Relaxed structures from a DFT study of an adlayer of atomic I on Si-terminated Mo3Si(110)

They can include metastable forms and reference structures, such as a clean host or a free molecule. Learned potentials proposed many of the starting structures, and made any amorphous part.

A slab (I8Mo48Si24), relaxed in rev-vdW-DF2 with the first 32 atoms held:
80
Lattice="11.9807 0 0 -3.9936 11.2955 0 0 0 22.5" pbc="T T F"
Si 5.99 0 6
Si 9.984 1.412 6
Si 1.997 2.824 6
Si 5.99 4.236 6
Si -1.997 5.648 6
Si 1.997 7.06 6
Si 5.99 8.472 6
Si -1.997 9.884 6
Mo 0.499 0.706 6.865
Mo 3.494 0.706 6.865
Mo -0.499 3.53 6.865
Mo 8.486 3.53 6.865
Mo 4.493 6.354 6.865
Mo 7.488 6.354 6.865
Mo 0.499 9.178 6.865
Mo 3.494 9.178 6.865
Mo 7.987 0.706 7.729
Mo 5.99 2.118 7.729
Mo 3.994 3.53 7.729
Mo 1.997 4.942 7.729
Mo 0 6.354 7.729
Mo -1.997 7.766 7.729
Mo 7.987 9.178 7.729
Mo 5.99 10.589 7.729
Mo 1.498 2.118 8.594
Mo 10.483 2.118 8.594
Mo 6.489 4.942 8.594
Mo 9.485 4.942 8.594
Mo 2.496 7.766 8.594
Mo 5.491 7.766 8.594
Mo -1.498 10.589 8.594
Mo 1.498 10.589 8.594
Si 3.997 1.415 9.431
Si 7.973 2.827 9.439
Si 0.002 4.241 9.428
Si 0.005 8.469 9.437
Si 4.004 9.872 9.45
Si -3.99 11.286 9.431
Si 4 5.654 9.455
Si 7.979 7.061 9.452
Mo 9.425 0.621 10.307
Mo 6.559 0.779 10.316
Mo 5.417 3.471 10.328
Mo 2.567 3.63 10.325
Mo 1.458 6.256 10.33
Mo -1.454 6.452 10.32
Mo -2.563 9.075 10.331
Mo 6.556 9.248 10.332
Mo 2.002 0.709 11.099
Mo 0 2.12 11.105
Mo 9.976 3.521 11.09
Mo 7.998 4.958 11.128
Mo 2.004 9.193 11.119
Mo -0.005 10.583 11.115
Mo 5.985 6.348 11.189
Mo 3.985 7.752 11.152
Mo 4.355 1.954 12.096
Mo 7.628 2.254 12.103
Mo 0.399 4.733 12.088
Mo -0.413 7.957 12.113
Mo 7.603 10.795 12.104
Mo 4.371 10.463 12.156
Mo 3.605 5.094 12.312
Mo 8.362 7.577 12.277
Si 6.051 0.04 12.702
Si 9.931 1.344 12.665
Si 2.052 2.881 12.662
Si 5.96 4.193 12.703
Si -1.974 5.664 12.681
Si 1.981 7.026 12.692
Si 6.025 8.517 12.704
Si -2.029 9.834 12.695
I -0.707 4.534 14.75
I 4.602 0.866 14.779
I 7.375 3.391 14.763
I 0.718 8.026 14.769
I -3.31 11.031 14.779
I 4.782 9.455 14.851
I 8.29 7.277 15.026
I 3.641 5.146 15.09

A slab (I9Mo48Si24), relaxed in rev-vdW-DF2 with the first 32 atoms held:
81
Lattice="11.9807 0 0 -3.9936 11.2955 0 0 0 22.5" pbc="T T F"
Si 5.99 0 6
Si 9.984 1.412 6
Si 1.997 2.824 6
Si 5.99 4.236 6
Si -1.997 5.648 6
Si 1.997 7.06 6
Si 5.99 8.472 6
Si -1.997 9.884 6
Mo 0.499 0.706 6.865
Mo 3.494 0.706 6.865
Mo -0.499 3.53 6.865
Mo 8.486 3.53 6.865
Mo 4.493 6.354 6.865
Mo 7.488 6.354 6.865
Mo 0.499 9.178 6.865
Mo 3.494 9.178 6.865
Mo 7.987 0.706 7.729
Mo 5.99 2.118 7.729
Mo 3.994 3.53 7.729
Mo 1.997 4.942 7.729
Mo 0 6.354 7.729
Mo -1.997 7.766 7.729
Mo 7.987 9.178 7.729
Mo 5.99 10.589 7.729
Mo 1.498 2.118 8.594
Mo 10.483 2.118 8.594
Mo 6.489 4.942 8.594
Mo 9.485 4.942 8.594
Mo 2.496 7.766 8.594
Mo 5.491 7.766 8.594
Mo -1.498 10.589 8.594
Mo 1.498 10.589 8.594
Si 0.005 -0.001 9.434
Si 3.996 1.418 9.429
Si 7.982 2.826 9.431
Si -0.012 4.234 9.446
Si 3.984 5.648 9.432
Si 7.995 7.061 9.43
Si -0.006 8.471 9.439
Si 3.999 9.901 9.453
Mo 9.44 0.641 10.35
Mo 6.538 0.784 10.318
Mo 5.422 3.45 10.325
Mo 2.543 3.619 10.317
Mo 1.425 6.278 10.322
Mo -1.432 6.454 10.347
Mo -2.54 9.08 10.334
Mo 6.53 9.264 10.306
Mo 2.001 0.721 11.087
Mo 9.977 3.511 11.135
Mo 7.994 4.945 11.11
Mo 5.99 6.359 11.11
Mo 3.999 7.769 11.113
Mo 1.996 9.17 11.125
Mo 0.004 10.59 11.138
Mo -0.015 2.109 11.155
Mo 4.373 1.933 12.129
Mo 7.614 2.267 12.076
Mo 0.401 4.759 12.118
Mo 3.616 5.1 12.103
Mo 8.369 7.563 12.116
Mo 4.417 10.452 12.149
Mo 7.551 10.758 12.067
Mo -0.344 7.99 12.24
Si 6.003 0.063 12.698
Si 2.015 2.867 12.689
Si 5.932 4.234 12.677
Si -1.986 5.692 12.692
Si 1.978 7.042 12.684
Si 5.998 8.543 12.699
Si -1.999 9.871 12.669
Si 9.925 1.343 12.878
I -3.284 10.814 14.675
I 3.493 2.078 14.848
I 7.219 3.324 14.75
I -0.599 4.824 14.771
I 3.245 6.107 14.812
I 7.239 7.419 14.789
I 3.218 10.398 14.812
I -0.188 8.447 14.982
I 10.1 1.491 15.584

A slab (I9Mo48Si24), relaxed in rev-vdW-DF2 with the first 32 atoms held:
81
Lattice="11.9807 0 0 -3.9936 11.2955 0 0 0 22.5" pbc="T T F"
Si 5.99 0 6
Si 9.984 1.412 6
Si 1.997 2.824 6
Si 5.99 4.236 6
Si -1.997 5.648 6
Si 1.997 7.06 6
Si 5.99 8.472 6
Si -1.997 9.884 6
Mo 0.499 0.706 6.865
Mo 3.494 0.706 6.865
Mo -0.499 3.53 6.865
Mo 8.486 3.53 6.865
Mo 4.493 6.354 6.865
Mo 7.488 6.354 6.865
Mo 0.499 9.178 6.865
Mo 3.494 9.178 6.865
Mo 7.987 0.706 7.729
Mo 5.99 2.118 7.729
Mo 3.994 3.53 7.729
Mo 1.997 4.942 7.729
Mo 0 6.354 7.729
Mo -1.997 7.766 7.729
Mo 7.987 9.178 7.729
Mo 5.99 10.589 7.729
Mo 1.498 2.118 8.594
Mo 10.483 2.118 8.594
Mo 6.489 4.942 8.594
Mo 9.485 4.942 8.594
Mo 2.496 7.766 8.594
Mo 5.491 7.766 8.594
Mo -1.498 10.589 8.594
Mo 1.498 10.589 8.594
Si 7.991 2.82 9.431
Si -0.002 4.244 9.43
Si 3.991 5.652 9.434
Si 7.989 7.047 9.446
Si 0.002 8.466 9.439
Si 3.999 9.888 9.429
Si -3.99 11.287 9.432
Si 4.008 1.423 9.454
Mo 9.432 0.614 10.325
Mo 6.547 0.778 10.317
Mo 5.445 3.465 10.349
Mo 2.564 3.598 10.306
Mo 1.421 6.279 10.335
Mo -1.425 6.45 10.347
Mo -2.543 9.082 10.322
Mo 6.558 9.253 10.317
Mo 1.998 0.712 11.113
Mo 0.005 2.119 11.11
Mo 9.984 3.538 11.11
Mo 7.972 4.929 11.134
Mo 4.007 7.775 11.087
Mo 1.996 9.183 11.138
Mo -0.007 10.585 11.124
Mo 5.987 6.337 11.155
Mo 4.387 2 12.149
Mo 7.586 2.284 12.076
Mo 0.346 4.763 12.116
Mo 3.632 5.058 12.067
Mo 8.346 7.614 12.12
Mo 4.357 10.416 12.13
Mo 7.597 10.757 12.104
Mo -0.339 7.986 12.239
Si 6.044 0.035 12.699
Si 10.001 1.356 12.678
Si 2.06 2.856 12.699
Si -1.96 5.672 12.693
Si 1.987 7.055 12.67
Si 6.024 8.505 12.689
Si -2.007 9.859 12.684
Si 5.947 4.156 12.876
I 3.305 6.153 14.675
I 4.735 0.852 14.814
I 8.714 2.267 14.75
I 0.587 3.654 14.789
I 8.744 6.69 14.773
I 4.784 9.634 14.848
I -3.31 10.744 14.813
I 0.046 8.283 14.979
I 6.03 4.374 15.578

A slab (I9Mo48Si24), relaxed in rev-vdW-DF2 with the first 32 atoms held:
81
Lattice="11.9807 0 0 -3.9936 11.2955 0 0 0 22.5" pbc="T T F"
Si 5.99 0 6
Si 9.984 1.412 6
Si 1.997 2.824 6
Si 5.99 4.236 6
Si -1.997 5.648 6
Si 1.997 7.06 6
Si 5.99 8.472 6
Si -1.997 9.884 6
Mo 0.499 0.706 6.865
Mo 3.494 0.706 6.865
Mo -0.499 3.53 6.865
Mo 8.486 3.53 6.865
Mo 4.493 6.354 6.865
Mo 7.488 6.354 6.865
Mo 0.499 9.178 6.865
Mo 3.494 9.178 6.865
Mo 7.987 0.706 7.729
Mo 5.99 2.118 7.729
Mo 3.994 3.53 7.729
Mo 1.997 4.942 7.729
Mo 0 6.354 7.729
Mo -1.997 7.766 7.729
Mo 7.987 9.178 7.729
Mo 5.99 10.589 7.729
Mo 1.498 2.118 8.594
Mo 10.483 2.118 8.594
Mo 6.489 4.942 8.594
Mo 9.485 4.942 8.594
Mo 2.496 7.766 8.594
Mo 5.491 7.766 8.594
Mo -1.498 10.589 8.594
Mo 1.498 10.589 8.594
Si 3.998 1.421 9.422
Si 7.978 2.83 9.43
Si -0.007 4.231 9.438
Si 4 5.646 9.443
Si 7.986 7.061 9.442
Si -0.001 8.467 9.427
Si -3.988 11.291 9.43
Si 4.012 9.89 9.458
Mo 9.438 0.639 10.345
Mo 6.556 0.781 10.306
Mo 5.411 3.471 10.336
Mo 2.561 3.627 10.324
Mo 1.461 6.253 10.317
Mo -1.448 6.448 10.329
Mo -2.559 9.071 10.341
Mo 6.55 9.242 10.325
Mo 2.002 0.721 11.09
Mo -0.012 2.115 11.138
Mo 9.976 3.506 11.117
Mo 7.997 4.953 11.114
Mo 3.975 7.744 11.13
Mo 2.003 9.188 11.106
Mo 0.005 10.593 11.102
Mo 5.984 6.353 11.166
Mo 4.341 1.941 12.094
Mo 7.627 2.252 12.072
Mo 0.414 4.763 12.087
Mo -0.377 7.974 12.091
Mo 4.382 10.485 12.141
Mo 7.584 10.773 12.062
Mo 3.588 5.101 12.294
Mo 8.349 7.553 12.252
Si 6.058 0.046 12.697
Si 2.043 2.887 12.668
Si 5.944 4.228 12.69
Si -1.989 5.655 12.672
Si 1.984 7.035 12.689
Si 6.019 8.498 12.695
Si -1.985 9.835 12.676
Si 9.934 1.34 12.874
I 7.34 3.436 14.688
I -0.605 4.832 14.733
I 0.786 8.202 14.745
I -3.189 10.918 14.685
I 4.605 0.928 14.783
I 4.742 9.275 14.799
I 8.228 7.249 15.001
I 3.621 5.146 15.076
I 10.064 1.51 15.578

A slab (I9Mo48Si24), relaxed in rev-vdW-DF2 with the first 32 atoms held:
81
Lattice="11.9807 0 0 -3.9936 11.2955 0 0 0 22.5" pbc="T T F"
Si 5.99 0 6
Si 9.984 1.412 6
Si 1.997 2.824 6
Si 5.99 4.236 6
Si -1.997 5.648 6
Si 1.997 7.06 6
Si 5.99 8.472 6
Si -1.997 9.884 6
Mo 0.499 0.706 6.865
Mo 3.494 0.706 6.865
Mo -0.499 3.53 6.865
Mo 8.486 3.53 6.865
Mo 4.493 6.354 6.865
Mo 7.488 6.354 6.865
Mo 0.499 9.178 6.865
Mo 3.494 9.178 6.865
Mo 7.987 0.706 7.729
Mo 5.99 2.118 7.729
Mo 3.994 3.53 7.729
Mo 1.997 4.942 7.729
Mo 0 6.354 7.729
Mo -1.997 7.766 7.729
Mo 7.987 9.178 7.729
Mo 5.99 10.589 7.729
Mo 1.498 2.118 8.594
Mo 10.483 2.118 8.594
Mo 6.489 4.942 8.594
Mo 9.485 4.942 8.594
Mo 2.496 7.766 8.594
Mo 5.491 7.766 8.594
Mo -1.498 10.589 8.594
Mo 1.498 10.589 8.594
Si 7.992 2.826 9.436
Si -0.008 4.24 9.434
Si 3.996 5.649 9.432
Si -0.009 8.474 9.43
Si 4.009 9.882 9.424
Si -3.992 11.293 9.438
Si 4.001 1.433 9.451
Si 7.975 7.051 9.46
Mo 9.435 0.604 10.321
Mo 6.54 0.792 10.3
Mo 2.549 3.604 10.313
Mo 1.423 6.269 10.317
Mo -1.462 6.451 10.326
Mo -2.58 9.088 10.331
Mo 6.583 9.259 10.342
Mo 5.453 3.472 10.353
Mo 1.995 0.693 11.121
Mo 0.001 2.114 11.14
Mo 9.977 3.526 11.096
Mo 4 7.769 11.086
Mo 2.008 9.194 11.106
Mo 0.007 10.6 11.093
Mo 7.972 4.934 11.175
Mo 5.993 6.35 11.175
Mo 4.418 1.985 12.137
Mo 7.562 2.278 12.1
Mo 0.385 4.745 12.108
Mo 3.615 5.088 12.074
Mo -0.344 7.947 12.094
Mo 4.329 10.413 12.101
Mo 7.661 10.8 12.242
Mo 8.356 7.594 12.281
Si 6.024 0.091 12.67
Si 9.967 1.377 12.662
Si 2.013 2.879 12.695
Si -1.988 5.667 12.677
Si 1.964 7.053 12.653
Si 6 8.502 12.688
Si -1.995 9.846 12.687
Si 5.939 4.175 12.888
I 3.257 1.934 14.817
I 8.63 2.112 14.764
I -0.628 4.889 14.803
I 3.091 6.003 14.755
I -0.4 9.084 14.757
I 4.619 9.454 14.778
I 8.247 7.471 14.994
I 7.947 11.189 14.964
I 6.174 4.492 15.499

A slab (I10Mo48Si24), relaxed in rev-vdW-DF2 with the first 32 atoms held:
82
Lattice="11.9807 0 0 -3.9936 11.2955 0 0 0 22.5" pbc="T T F"
Si 5.99 0 6
Si 9.984 1.412 6
Si 1.997 2.824 6
Si 5.99 4.236 6
Si -1.997 5.648 6
Si 1.997 7.06 6
Si 5.99 8.472 6
Si -1.997 9.884 6
Mo 0.499 0.706 6.865
Mo 3.494 0.706 6.865
Mo -0.499 3.53 6.865
Mo 8.486 3.53 6.865
Mo 4.493 6.354 6.865
Mo 7.488 6.354 6.865
Mo 0.499 9.178 6.865
Mo 3.494 9.178 6.865
Mo 7.987 0.706 7.729
Mo 5.99 2.118 7.729
Mo 3.994 3.53 7.729
Mo 1.997 4.942 7.729
Mo 0 6.354 7.729
Mo -1.997 7.766 7.729
Mo 7.987 9.178 7.729
Mo 5.99 10.589 7.729
Mo 1.498 2.118 8.594
Mo 10.483 2.118 8.594
Mo 6.489 4.942 8.594
Mo 9.485 4.942 8.594
Mo 2.496 7.766 8.594
Mo 5.491 7.766 8.594
Mo -1.498 10.589 8.594
Mo 1.498 10.589 8.594
Si 3.994 1.415 9.424
Si 7.974 2.815 9.443
Si -0.015 4.236 9.44
Si 3.985 5.646 9.423
Si 7.997 7.06 9.431
Si 0 8.485 9.45
Si 4.002 9.892 9.443
Si -3.983 11.286 9.421
Mo 9.434 0.649 10.333
Mo 6.532 0.76 10.342
Mo 5.43 3.459 10.319
Mo 2.54 3.624 10.316
Mo 1.419 6.287 10.314
Mo -1.437 6.461 10.34
Mo 6.56 9.254 10.313
Mo -2.541 9.062 10.353
Mo 1.997 0.71 11.076
Mo -0.022 2.1 11.141
Mo 9.975 3.507 11.124
Mo 8.001 4.947 11.111
Mo 5.994 6.357 11.124
Mo 3.985 7.763 11.078
Mo 2.001 9.191 11.164
Mo 0.014 10.599 11.16
Mo 4.386 1.942 12.07
Mo 7.585 2.235 12.096
Mo 0.395 4.763 12.097
Mo 3.624 5.12 12.101
Mo 4.385 10.489 12.086
Mo 7.577 10.787 12.057
Mo 8.341 7.516 12.226
Mo -0.345 7.972 12.248
Si 1.988 2.862 12.663
Si 5.927 4.232 12.68
Si -1.97 5.651 12.684
Si 1.996 7.038 12.677
Si 6.017 8.477 12.651
Si -1.993 9.875 12.673
Si 6.048 0.074 12.883
Si 9.906 1.345 12.872
I 7.212 3.397 14.74
I -0.559 4.713 14.748
I 4.82 9.363 14.715
I -3.336 10.779 14.685
I 3.359 2.109 14.753
I 3.215 5.957 14.813
I 8.087 7.123 14.957
I -0.249 8.249 14.958
I 1.913 11.113 15.514
I 10.015 1.504 15.589

A slab (I10Mo48Si24), relaxed in rev-vdW-DF2 with the first 32 atoms held:
82
Lattice="11.9807 0 0 -3.9936 11.2955 0 0 0 22.5" pbc="T T F"
Si 5.99 0 6
Si 9.984 1.412 6
Si 1.997 2.824 6
Si 5.99 4.236 6
Si -1.997 5.648 6
Si 1.997 7.06 6
Si 5.99 8.472 6
Si -1.997 9.884 6
Mo 0.499 0.706 6.865
Mo 3.494 0.706 6.865
Mo -0.499 3.53 6.865
Mo 8.486 3.53 6.865
Mo 4.493 6.354 6.865
Mo 7.488 6.354 6.865
Mo 0.499 9.178 6.865
Mo 3.494 9.178 6.865
Mo 7.987 0.706 7.729
Mo 5.99 2.118 7.729
Mo 3.994 3.53 7.729
Mo 1.997 4.942 7.729
Mo 0 6.354 7.729
Mo -1.997 7.766 7.729
Mo 7.987 9.178 7.729
Mo 5.99 10.589 7.729
Mo 1.498 2.118 8.594
Mo 10.483 2.118 8.594
Mo 6.489 4.942 8.594
Mo 9.485 4.942 8.594
Mo 2.496 7.766 8.594
Mo 5.491 7.766 8.594
Mo -1.498 10.589 8.594
Mo 1.498 10.589 8.594
Si 11.967 0 9.421
Si 4.007 1.411 9.422
Si 0.006 4.247 9.446
Si 4.002 5.645 9.423
Si 7.979 7.063 9.424
Si -0.007 8.462 9.448
Si 8 2.831 9.453
Si 3.981 9.876 9.453
Mo 9.398 0.624 10.326
Mo 6.576 0.789 10.326
Mo 5.459 3.426 10.323
Mo 2.565 3.612 10.307
Mo 1.452 6.304 10.341
Mo -1.452 6.404 10.342
Mo -2.565 9.096 10.308
Mo 6.521 9.281 10.323
Mo 1.996 0.706 11.107
Mo -0.006 2.116 11.082
Mo 5.989 6.354 11.081
Mo 0.006 10.591 11.083
Mo 9.986 3.533 11.168
Mo 8.004 4.948 11.159
Mo 3.978 7.76 11.16
Mo 1.994 9.176 11.168
Mo 4.345 1.926 12.114
Mo 0.402 4.835 12.095
Mo 3.598 5.133 12.06
Mo 8.384 7.576 12.059
Mo -0.404 7.873 12.096
Mo 7.635 10.782 12.113
Mo 7.65 2.286 12.257
Mo 4.33 10.421 12.257
Si 5.983 0.051 12.683
Si 9.991 1.361 12.683
Si 2.038 2.835 12.651
Si 5.998 4.202 12.659
Si 5.983 8.506 12.66
Si -2.038 9.873 12.652
Si -1.938 5.705 12.88
Si 1.939 7.004 12.878
I 4.66 4.992 14.723
I 7.321 7.716 14.723
I 11.511 0.304 14.811
I 4.462 1.107 14.812
I 0.884 3.749 14.75
I -0.884 8.959 14.751
I 7.841 2.49 14.965
I 4.138 10.219 14.966
I 9.87 5.422 15.512
I 2.111 7.286 15.51

A slab (I10Mo48Si24), relaxed in rev-vdW-DF2 with the first 32 atoms held:
82
Lattice="11.9807 0 0 -3.9936 11.2955 0 0 0 22.5" pbc="T T F"
Si 5.99 0 6
Si 9.984 1.412 6
Si 1.997 2.824 6
Si 5.99 4.236 6
Si -1.997 5.648 6
Si 1.997 7.06 6
Si 5.99 8.472 6
Si -1.997 9.884 6
Mo 0.499 0.706 6.865
Mo 3.494 0.706 6.865
Mo -0.499 3.53 6.865
Mo 8.486 3.53 6.865
Mo 4.493 6.354 6.865
Mo 7.488 6.354 6.865
Mo 0.499 9.178 6.865
Mo 3.494 9.178 6.865
Mo 7.987 0.706 7.729
Mo 5.99 2.118 7.729
Mo 3.994 3.53 7.729
Mo 1.997 4.942 7.729
Mo 0 6.354 7.729
Mo -1.997 7.766 7.729
Mo 7.987 9.178 7.729
Mo 5.99 10.589 7.729
Mo 1.498 2.118 8.594
Mo 10.483 2.118 8.594
Mo 6.489 4.942 8.594
Mo 9.485 4.942 8.594
Mo 2.496 7.766 8.594
Mo 5.491 7.766 8.594
Mo -1.498 10.589 8.594
Mo 1.498 10.589 8.594
Si 0.006 0.011 9.439
Si 4 1.409 9.423
Si 7.989 2.819 9.422
Si -0.015 4.232 9.438
Si 3.975 5.636 9.447
Si 7.991 7.063 9.423
Si -0.003 8.469 9.433
Si 4.002 9.904 9.453
Mo 6.567 0.769 10.326
Mo 5.418 3.459 10.311
Mo 2.531 3.594 10.342
Mo 1.436 6.286 10.315
Mo -1.433 6.46 10.346
Mo -2.541 9.079 10.326
Mo 6.527 9.272 10.306
Mo 9.436 0.63 10.368
Mo 1.999 0.735 11.112
Mo 9.978 3.505 11.122
Mo 7.986 4.939 11.098
Mo 5.988 6.352 11.098
Mo 4.006 7.775 11.111
Mo 2 9.174 11.143
Mo -0.006 10.584 11.101
Mo -0.002 2.118 11.175
Mo 4.34 1.975 12.059
Mo 7.634 2.28 12.069
Mo 0.407 4.778 12.069
Mo 3.594 5.056 12.123
Mo 8.369 7.558 12.091
Mo 7.559 10.753 12.063
Mo -0.326 7.995 12.234
Mo 4.38 10.406 12.271
Si 6.036 0.015 12.676
Si 5.909 4.223 12.681
Si -2.009 5.69 12.67
Si 1.991 7.036 12.683
Si 6.006 8.5 12.68
Si -1.988 9.865 12.656
Si 9.943 1.35 12.878
Si 2.043 2.901 12.875
I 4.655 0.857 14.672
I 7.312 3.422 14.71
I -0.644 4.865 14.694
I -3.293 10.714 14.676
I 3.296 6.2 14.78
I 7.219 7.373 14.753
I -0.103 8.427 14.972
I 4.032 9.975 14.981
I 10.135 1.582 15.559
I 1.976 2.765 15.582
